Relaxed structures: Ia-3 Dy2O3(110) on Fm-3m Ar(110)

1 cell of Dy2O3(110) on 4 of Ar(110), with [1-11] along [1-1-1]; the film is strained by −2.1% and −2.1% in the plane and +1.9% along its normal. The learned potential PET-MAD placed the film on the substrate, for up to three pairs of terminations. DFT then relaxed up to 6 Å on each side of the interface, with the rest of the substrate held and the rest of the film rigid, and the same atoms of each slab alone.

The interface (40 Ar, 40 Dy and 60 O atoms), relaxed in r2SCAN+rVV10:
140
Lattice="7.3206 5.1765 0 -7.3206 5.1765 0 0 0 50.4" pbc="T T F"
Ar -1.846 2.585 6.608
Ar 1.814 2.585 6.608
Ar -1.846 7.762 6.608
Ar 1.814 7.762 6.608
Ar -3.669 5.165 8.532
Ar -0.009 5.165 8.532
Ar 3.651 5.165 8.532
Ar -0.009 10.341 8.532
Ar -1.841 2.585 10.443
Ar 1.82 2.585 10.443
Ar -1.841 7.761 10.443
Ar 1.82 7.761 10.443
Ar 0 0 12.44
Ar -3.66 5.176 12.44
Ar 0 5.176 12.44
Ar 3.66 5.176 12.44
Ar -1.83 2.588 14.27
Ar 1.83 2.588 14.27
Ar -1.83 7.765 14.27
Ar 1.83 7.765 14.27
Ar 0 0 16.101
Ar -3.66 5.176 16.101
Ar 0 5.176 16.101
Ar 3.66 5.176 16.101
Ar -1.83 2.588 17.931
Ar 1.83 2.588 17.931
Ar -1.83 7.765 17.931
Ar 1.83 7.765 17.931
Ar 0.041 0.075 19.817
Ar 0.03 5.203 19.846
Ar 3.72 5.232 19.847
Ar -3.626 5.212 19.891
Ar -1.786 7.812 21.661
Ar 1.934 7.807 21.657
Ar 1.891 2.717 21.78
Ar -1.743 2.919 22.161
Ar -7.185 5.138 23.428
Ar 3.692 5.392 23.563
Ar -3.568 5.661 23.935
Ar 0.077 5.665 23.953
O -1.915 3.192 26.21
Dy 4.061 4.056 26.25
O 1.961 7.658 26.229
O 5.845 5.304 26.308
O 2.107 3.099 26.421
Dy 0.087 3.831 26.496
Dy 0.116 8.93 26.459
O -5.718 5.264 26.64
O -1.855 7.716 26.553
Dy -3.854 4.06 26.678
Dy -1.926 1.537 27.884
O 0.141 5.396 27.915
O 3.615 5.186 28.026
Dy 1.978 1.563 28.148
O -3.396 5.674 28.187
Dy 1.932 6.714 28.226
O -0.03 2.623 28.286
O -3.642 2.888 28.543
Dy -1.53 6.748 28.526
O 0.26 8.22 28.517
Dy 0.34 4.141 29.922
O -5.606 5.324 29.984
O 5.699 5.799 29.974
O 2.252 2.914 30.057
Dy -3.572 4.471 30.152
Dy 3.773 4.514 30.167
O -1.506 5.288 30.326
O 1.824 5.754 30.305
O -2.039 8.088 30.255
Dy -0.115 9.355 30.407
O -3.496 2.905 31.729
Dy 1.723 1.597 31.795
O -0.048 3.082 31.819
O 0.258 7.78 31.976
Dy -1.722 1.571 32.051
O -3.704 5.714 32.13
Dy -1.722 6.745 32.052
O 3.924 5.235 32.283
Dy 2.153 6.721 32.309
O 0.048 0.236 32.374
Dy -3.336 4.161 33.697
O 2.034 2.55 33.81
O -1.943 8.19 33.796
O -1.41 5.406 33.859
Dy 0.107 3.803 33.956
Dy 0.106 9.024 33.957
O -1.817 2.546 34.105
O 1.626 5.408 34.055
O 2.159 8.19 34.117
Dy 3.55 4.162 34.217
O 0.166 0.234 35.54
O -3.709 5.235 35.63
Dy -1.936 6.717 35.604
O 3.917 5.717 35.785
Dy 1.94 1.57 35.862
Dy 1.938 6.75 35.862
O -0.044 7.78 35.941
Dy -1.506 1.599 36.119
O 0.266 3.082 36.094
O 3.711 2.907 36.183
Dy 0.327 9.335 37.507
O 1.716 5.306 37.606
O -1.627 5.769 37.619
O 2.25 8.087 37.671
Dy -3.552 4.514 37.768
Dy 3.77 4.471 37.766
O -2.034 2.908 37.865
O 5.819 5.303 37.928
O -5.479 5.769 37.914
Dy -0.11 4.155 38.026
O 3.812 2.899 39.338
Dy 1.716 6.781 39.426
O -0.045 8.264 39.443
O 0.256 2.598 39.61
Dy -1.728 1.583 39.668
O 3.612 5.723 39.735
Dy -1.719 6.74 39.66
Dy 2.163 1.538 39.905
O -3.393 5.227 39.934
O 0.05 5.393 40.009
Dy 3.985 4.2 41.326
O 5.904 5.408 41.437
O 2.04 7.756 41.439
O -1.958 3.006 41.456
Dy 0.116 9.015 41.603
O 2.153 3.012 41.731
Dy 0.083 3.84 41.663
O -5.657 5.436 41.728
O -1.812 7.721 41.697
Dy -3.731 4.212 42.008
O 0.115 5.454 43.128
Dy -2.009 1.57 43.184
O 3.583 5.269 43.18
Dy 1.947 1.638 43.338
Dy 1.965 6.78 43.392
O -3.404 5.902 43.522
O -0.03 2.34 43.551
Dy -1.416 6.798 43.585
O -3.636 2.861 43.742
O 0.204 8.246 43.687

The strained slab of Ia-3 Dy2O3(110) alone (40 Dy and 60 O atoms), relaxed in r2SCAN+rVV10:
100
Lattice="7.3206 5.1765 0 -7.3206 5.1765 0 0 0 30.72" pbc="T T F"
O -1.914 3.234 6.611
Dy 4.061 4.094 6.631
O 1.954 7.688 6.629
O 5.843 5.341 6.668
O 2.108 3.14 6.818
Dy 0.116 8.963 6.85
Dy 0.088 3.867 6.889
O -5.716 5.298 7.023
O -1.863 7.76 6.962
Dy -3.857 4.087 7.071
Dy -1.923 1.567 8.263
O 0.141 5.428 8.31
O 3.622 5.218 8.411
Dy 1.983 1.595 8.534
O -3.395 5.7 8.579
Dy 1.932 6.744 8.62
O -0.028 2.656 8.668
O -3.64 2.915 8.931
Dy -1.531 6.78 8.922
O 0.261 8.254 8.907
Dy 0.342 4.169 10.312
O 2.255 2.944 10.445
O -5.603 5.354 10.371
O 5.703 5.83 10.359
Dy -3.57 4.5 10.543
Dy 3.777 4.545 10.555
O -2.037 8.119 10.648
O -1.504 5.316 10.716
O 1.826 5.781 10.695
Dy -0.113 9.386 10.798
O -3.493 2.934 12.119
Dy 1.726 1.626 12.185
O -0.045 3.111 12.21
Dy -1.719 1.6 12.442
Dy -1.718 6.774 12.443
O 0.261 7.809 12.366
O -3.701 5.743 12.521
O 3.928 5.264 12.674
Dy 2.157 6.75 12.7
O 0.052 0.264 12.764
Dy -3.332 4.19 14.088
O 2.038 2.579 14.201
O -1.406 5.435 14.25
O -1.939 8.219 14.187
Dy 0.111 3.832 14.347
Dy 0.109 9.053 14.348
O 1.629 5.436 14.446
O -1.814 2.575 14.495
O 2.162 8.219 14.508
Dy 3.554 4.191 14.607
O 0.17 0.263 15.931
O -3.706 5.264 16.021
Dy -1.932 6.746 15.995
O 3.921 5.746 16.176
Dy 1.943 1.599 16.252
Dy 1.941 6.779 16.253
O -0.04 7.808 16.331
Dy -1.503 1.628 16.51
O 0.27 3.111 16.485
O 3.715 2.936 16.573
Dy 0.33 9.364 17.898
O 1.719 5.335 17.997
O -1.624 5.798 18.01
O 2.253 8.116 18.062
Dy -3.549 4.543 18.159
Dy 3.773 4.5 18.156
O -2.03 2.937 18.256
O 5.823 5.331 18.319
O -5.475 5.798 18.305
Dy -0.107 4.184 18.417
O 3.815 2.928 19.729
Dy 1.72 6.81 19.817
O -0.042 8.293 19.834
O 0.26 2.627 20.001
Dy -1.724 1.612 20.059
O 3.616 5.752 20.125
Dy -1.715 6.769 20.051
Dy 2.167 1.567 20.296
O -3.389 5.256 20.325
O 0.054 5.422 20.4
Dy 3.988 4.229 21.717
O -1.954 3.035 21.847
O 5.907 5.437 21.828
O 2.043 7.785 21.83
Dy 0.119 9.043 21.994
O 2.156 3.041 22.122
Dy 0.086 3.869 22.054
O -5.654 5.464 22.119
O -1.808 7.75 22.087
Dy -3.727 4.241 22.399
O 0.118 5.482 23.519
Dy -2.006 1.599 23.575
O 3.586 5.298 23.571
Dy 1.95 1.667 23.729
Dy 1.968 6.808 23.783
O -0.026 2.369 23.942
O -3.401 5.93 23.913
Dy -1.412 6.827 23.976
O -3.632 2.89 24.133
O 0.207 8.274 24.078

The interface (40 Ar, 40 Dy and 60 O atoms), relaxed in r2SCAN+rVV10:
140
Lattice="7.3206 5.1765 0 -7.3206 5.1765 0 0 0 50.4" pbc="T T F"
Ar -1.846 2.585 6.67
Ar 1.814 2.585 6.67
Ar -1.846 7.762 6.67
Ar 1.814 7.762 6.67
Ar -3.669 5.165 8.595
Ar -0.009 5.165 8.595
Ar 3.651 5.165 8.595
Ar -0.009 10.341 8.595
Ar -1.841 2.585 10.506
Ar 1.82 2.585 10.506
Ar -1.841 7.761 10.506
Ar 1.82 7.761 10.506
Ar 0 0 12.503
Ar -3.66 5.176 12.503
Ar 0 5.176 12.503
Ar 3.66 5.176 12.503
Ar -1.83 2.588 14.333
Ar 1.83 2.588 14.333
Ar -1.83 7.765 14.333
Ar 1.83 7.765 14.333
Ar 0 0 16.163
Ar -3.66 5.176 16.163
Ar 0 5.176 16.163
Ar 3.66 5.176 16.163
Ar -1.83 2.588 17.993
Ar 1.83 2.588 17.993
Ar -1.83 7.765 17.993
Ar 1.83 7.765 17.993
Ar -7.187 5.115 19.906
Ar 3.813 5.123 19.901
Ar -3.522 5.152 19.921
Ar 0.158 5.157 19.918
Ar -1.502 2.552 21.765
Ar 2.124 7.68 21.806
Ar 2.124 2.506 21.9
Ar -1.562 7.623 21.879
Ar -6.987 4.953 23.589
Ar 4.068 5.163 23.593
Ar -3.218 4.897 23.796
Ar 0.386 5.093 23.799
O 2.34 7.699 26.128
O -1.524 2.741 26.205
Dy 0.115 1.298 26.308
O -1.263 7.195 26.343
O -5.229 5.561 26.431
Dy 4.056 6.438 26.515
Dy -3.244 6.466 26.565
O 2.45 4.926 26.723
Dy 0.71 6.407 26.716
O 5.926 5.14 26.807
Dy -4.891 3.87 27.885
O 0.495 2.215 28.194
O -2.96 5.098 28.166
O -3.453 7.842 28.158
Dy -1.383 8.666 28.232
Dy -1.418 3.496 28.292
O 0.115 5.069 28.448
O 0.66 7.832 28.429
O 3.973 7.421 28.454
Dy 2.025 3.851 28.568
O 5.965 5.051 29.879
O -5.232 4.882 29.956
Dy -3.469 6.372 29.981
O 2.409 5.374 30.145
Dy 0.416 1.215 30.223
Dy 0.428 6.418 30.219
O -1.557 7.436 30.273
O -1.255 2.743 30.44
O 2.206 2.552 30.543
Dy 4.306 6.433 30.462
Dy -1.19 8.991 31.852
O 0.199 4.962 31.951
O -3.144 5.425 31.963
O 0.733 7.743 32.015
Dy 2.253 4.127 32.11
Dy -5.069 4.17 32.112
O -3.55 2.564 32.209
O 0.325 0.249 32.258
O 4.303 4.958 32.272
Dy -1.627 3.811 32.37
O 2.308 2.561 33.693
Dy 0.206 6.43 33.759
O -1.565 7.915 33.784
O -1.259 2.26 33.94
Dy -3.239 6.404 34.016
Dy 4.082 6.401 34.016
O 2.1 5.37 34.095
O -4.913 4.891 34.248
Dy 0.637 1.2 34.273
O -1.468 5.068 34.338
Dy 2.469 3.817 35.662
O -3.459 2.67 35.76
O 4.394 5.062 35.824
O 0.518 7.382 35.775
Dy -1.411 3.504 35.922
Dy -1.409 8.635 35.92
O 0.109 10.24 36.02
O 0.642 2.67 36.081
O -3.334 7.379 36.069
Dy -5.287 3.818 36.181
O -1.351 5.067 37.504
O 2.095 4.891 37.594
Dy 3.868 6.373 37.568
O -4.92 5.373 37.75
Dy 0.421 1.23 37.827
Dy 0.423 6.403 37.826
O -1.56 2.259 37.905
Dy -3.023 6.432 38.083
O 2.195 7.739 38.147
O -1.25 7.914 38.059
Dy -1.187 3.834 39.478
O 0.741 2.572 39.621
O 4.192 5.41 39.575
O 0.204 10.122 39.558
Dy -5.051 4.121 39.735
Dy 2.25 4.173 39.72
O -3.548 7.746 39.838
O -3.016 4.977 39.897
O 0.328 5.46 39.914
Dy -1.633 8.973 39.964
O 2.333 7.719 41.347
Dy 0.233 1.236 41.364
O -1.553 2.709 41.37
O -1.268 7.446 41.608
O -5.222 5.336 41.701
Dy -3.268 6.39 41.74
Dy 4.09 6.377 41.663
O 2.405 4.841 41.872
O 5.877 5.055 41.968
Dy 0.625 6.365 42.02
Dy -4.765 3.72 43.227
O 0.541 2.19 43.336
O -2.912 4.93 43.271
Dy -1.415 3.421 43.442
Dy -1.387 8.673 43.401
O -3.406 7.943 43.481
O 0.193 4.963 43.627
Dy 1.955 3.699 43.653
O 4.071 7.319 43.651
O 0.611 8.053 43.683

The strained slab of Ia-3 Dy2O3(110) alone (40 Dy and 60 O atoms), relaxed in r2SCAN+rVV10:
100
Lattice="7.3206 5.1765 0 -7.3206 5.1765 0 0 0 30.72" pbc="T T F"
O 2.347 7.678 6.594
O -1.513 2.718 6.665
Dy 0.125 1.276 6.761
O -5.217 5.538 6.846
O -1.256 7.168 6.8
Dy 4.064 6.424 6.965
Dy -3.238 6.453 7.015
O 2.456 4.907 7.168
O 5.932 5.117 7.248
Dy 0.718 6.393 7.17
Dy -4.884 3.855 8.33
O 0.506 2.191 8.641
O -2.957 5.083 8.615
O -3.448 7.823 8.605
Dy -1.412 3.481 8.741
Dy -1.378 8.651 8.681
O 0.123 5.051 8.901
O 3.979 7.405 8.903
O 0.665 7.817 8.88
Dy 2.032 3.837 9.017
O 5.97 5.037 10.328
O -5.227 4.868 10.406
Dy -3.464 6.356 10.432
O 2.416 5.359 10.594
Dy 0.422 1.2 10.676
Dy 0.434 6.404 10.67
O -1.552 7.422 10.724
O -1.249 2.729 10.889
Dy 4.312 6.419 10.912
O 2.212 2.538 10.991
Dy -1.184 8.977 12.303
O 0.205 4.948 12.402
O -3.138 5.41 12.415
O 0.739 7.729 12.467
Dy 2.259 4.113 12.562
Dy -5.063 4.156 12.564
O 0.331 0.234 12.71
O -3.544 2.55 12.661
O 4.309 4.944 12.724
Dy -1.621 3.797 12.822
O 2.314 2.547 14.145
Dy 0.212 6.415 14.211
O -1.559 7.9 14.235
O -1.253 2.245 14.392
O 2.106 5.356 14.546
Dy -3.233 6.389 14.467
Dy 4.088 6.387 14.468
Dy 0.643 1.186 14.725
O -4.907 4.877 14.699
O -1.462 5.054 14.79
Dy 2.475 3.803 16.113
O -3.453 2.655 16.212
O 0.524 7.368 16.226
O 4.4 5.048 16.275
Dy -1.405 3.49 16.373
Dy -1.403 8.621 16.372
O 0.648 2.655 16.533
O -3.328 7.364 16.521
O 0.115 10.226 16.471
Dy -5.281 3.803 16.633
O 2.101 4.877 18.046
O -1.345 5.052 17.956
Dy 3.874 6.359 18.02
O -4.914 5.359 18.201
Dy 0.427 1.216 18.278
Dy 0.429 6.388 18.277
O -1.554 2.245 18.357
Dy -3.017 6.417 18.535
O -1.244 7.9 18.51
O 2.201 7.725 18.599
Dy -1.181 3.82 19.93
O 4.198 5.396 20.027
O 0.21 10.107 20.01
O 0.747 2.558 20.073
Dy -5.046 4.106 20.186
Dy 2.256 4.159 20.172
O -3.01 4.963 20.349
O -3.542 7.731 20.29
O 0.334 5.446 20.366
Dy -1.627 8.958 20.416
Dy 0.239 1.221 21.816
O -1.547 2.695 21.821
O 2.339 7.705 21.798
Dy 4.096 6.362 22.115
O -1.262 7.432 22.059
O -5.216 5.322 22.153
Dy -3.262 6.375 22.192
O 2.411 4.826 22.324
O 5.883 5.04 22.419
Dy 0.631 6.351 22.472
Dy -4.759 3.705 23.679
O -2.906 4.916 23.722
O 0.547 2.176 23.787
Dy -1.409 3.407 23.894
O -3.4 7.929 23.933
Dy -1.381 8.659 23.853
Dy 1.961 3.685 24.105
O 0.199 4.948 24.079
O 4.077 7.304 24.102
O 0.617 8.039 24.135
